Relaxed point defects in Ga2O3 (Pna21)

Each is one defect in a periodic cell, named by the atoms that it adds and removes. Nearby atoms may have rearranged, and its site needn't be the most stable one. Unless it was free, the lattice is the bulk crystal's, which may come from another functional.

Ga in place of one O atom (Ga33O47, charge +4, atomic moments summing to 0.6 μB), loosely relaxed in r2SCAN:
80
Lattice="5.0427 8.6715 0 5.0427 -8.6715 0 5.0427 0 -9.2854" pbc="T T T"
Ga 8.335 -4.568 -9.266
Ga 10.969 0.292 -9.271
Ga 10.976 -2.967 -9.246
Ga 8.509 -1.476 -9.154
Ga 10.97 5.646 -9.168
Ga 13.476 -1.435 -9.131
Ga 10.872 -5.973 -9.005
O 7.722 -2.956 -8.128
O 10.17 7.097 -8.089
O 10.147 -4.434 -8.03
O 12.646 -3.061 -8.045
O 10.158 -1.705 -7.97
O 7.36 -0.16 -8.01
O 12.457 -0.169 -7.978
O 7.471 2.823 -7.969
O 12.719 2.818 -7.997
O 9.942 4.384 -7.985
O 10.131 1.395 -7.934
Ga 8.553 -7.388 -7.445
Ga 8.39 1.268 -7.393
Ga 10.986 2.95 -7.415
Ga 6.656 4.145 -6.811
Ga 9.105 -3.019 -6.612
Ga 9.191 5.675 -6.571
Ga 6.578 -1.277 -6.522
Ga 11.615 -1.311 -6.544
O 10.928 -3.02 -5.811
O 5.825 -2.834 -5.793
O 8.312 -1.497 -5.812
O 8.317 7.167 -5.811
O 8.365 -7.311 -5.577
O 5.761 0.095 -5.578
O 10.854 2.935 -5.561
O 8.223 4.292 -5.619
O 8.347 -4.347 -5.529
O 8.353 1.369 -5.537
O 5.88 2.993 -5.482
O 10.835 -0.039 -5.425
Ga 6.7 -4.054 -4.678
Ga 4.134 -0.264 -4.664
Ga 9.182 -5.734 -4.575
Ga 9.144 -0.317 -4.639
Ga 11.692 1.398 -4.591
Ga 9.132 2.921 -4.583
Ga 6.611 1.43 -4.532
Ga 6.671 4.518 -4.289
O 7.436 -5.855 -3.476
O 5.091 -4.404 -3.469
O 7.685 0.128 -3.375
O 4.936 1.561 -3.389
O 7.483 2.862 -3.385
O 7.39 -2.907 -3.276
O 9.932 -1.454 -3.286
O 4.938 -1.38 -3.324
O 2.618 0.148 -3.326
O 9.983 1.618 -3.336
O 5.089 4.217 -3.266
O 7.501 5.839 -3.319
Ga 4.184 -2.957 -2.776
Ga 6.663 -1.285 -2.755
Ga 6.637 7.37 -2.818
Ga 9.121 -3.018 -2.736
Ga 5.959 -5.675 -2.277
Ga 3.48 1.243 -1.928
Ga 8.516 1.309 -1.945
Ga 5.907 2.925 -1.924
O 6.799 1.444 -1.158
O 4.207 2.763 -1.094
O 4.358 -5.846 -0.999
O 1.637 1.461 -1.02
O 6.704 -4.526 -0.861
O 4.253 -3.014 -0.921
O 1.739 -1.497 -0.947
O 6.746 -1.43 -0.873
O 6.716 4.291 -0.897
O 4.171 5.702 -0.868
O 4.253 -0.071 -0.81
O 9.262 0.028 -0.74
Ga 0.902 -0.057 -0.074
Ga 3.436 4.054 -0.017

Ga in place of one O atom (Ga33O47, charge -2, atomic moments summing to 0.8 μB), loosely relaxed in r2SCAN:
80
Lattice="5.0427 8.6715 0 5.0427 -8.6715 0 5.0427 0 -9.2854" pbc="T T T"
Ga 8.413 -4.526 -9.254
Ga 8.414 4.057 -9.196
Ga 10.975 5.746 -9.193
Ga 10.97 -2.869 -9.077
Ga 13.516 -1.38 -9.148
O 12.603 0.001 -8.158
O 10.264 1.729 -8.185
O 7.569 -2.894 -8.14
O 7.733 5.759 -8.073
O 10.154 -7.166 -7.995
O 9.987 -4.269 -7.959
O 7.222 -0.09 -8.033
O 9.963 4.476 -8.002
O 10.118 7.107 -8.04
O 7.708 -5.7 -7.915
O 7.754 2.747 -7.94
Ga 9.97 -1.06 -7.663
Ga 8.65 1.072 -7.46
Ga 8.453 -7.3 -7.406
Ga 6.028 2.987 -7.434
Ga 11.033 3.14 -7.376
Ga 6.554 -1.321 -6.656
Ga 9.122 5.663 -6.633
Ga 9.158 -3.111 -6.507
Ga 11.675 -1.412 -6.245
O 5.795 -2.869 -5.812
O 8.192 -1.594 -5.676
O 8.386 7.194 -5.719
O 10.834 -2.991 -5.554
O 5.831 2.901 -5.58
O 8.317 -7.294 -5.542
O 8.302 -4.397 -5.474
O 5.808 0.009 -5.525
O 8.412 1.338 -5.545
O 10.895 2.934 -5.526
O 8.37 4.319 -5.52
O 10.923 -0.076 -5.066
Ga 6.653 -4.028 -4.633
Ga 9.119 -0.347 -4.637
Ga 4.186 -0.215 -4.581
Ga 6.653 1.394 -4.573
Ga 9.166 2.921 -4.558
Ga 9.169 -5.767 -4.542
Ga 6.736 4.477 -4.545
Ga 6.642 -7.214 -4.415
O 4.947 1.502 -3.471
O 7.432 2.882 -3.495
O 7.483 -5.85 -3.372
O 5.165 -4.414 -3.38
O 7.678 0.137 -3.377
O 7.433 -2.931 -3.28
O 4.976 -1.461 -3.342
O 9.868 -1.498 -3.255
O 2.685 0.124 -3.303
O 9.968 1.659 -3.313
O 5.129 4.171 -3.348
O 7.441 5.824 -3.335
Ga 6.589 7.397 -2.851
Ga 4.127 -3.002 -2.802
Ga 6.695 -1.316 -2.77
Ga 9.156 -3.101 -2.718
Ga 3.425 1.402 -1.953
Ga 5.938 -5.583 -1.906
Ga 8.57 1.339 -1.931
Ga 5.956 3.049 -1.938
O 6.82 1.534 -1.264
O 1.708 1.543 -1.155
O 4.216 2.935 -1.189
O 4.224 -5.764 -1.113
O 4.203 -2.985 -0.967
O 1.687 -1.362 -0.979
O 4.279 0.058 -1.013
O 6.808 -1.355 -0.937
O 9.343 -0.033 -0.925
O 6.753 4.36 -0.902
O 4.231 5.714 -0.89
O 6.738 -4.297 -0.788
Ga 3.379 -1.378 -0.053
Ga 5.967 0.398 -0.086
Ga 0.845 0.341 -0.02
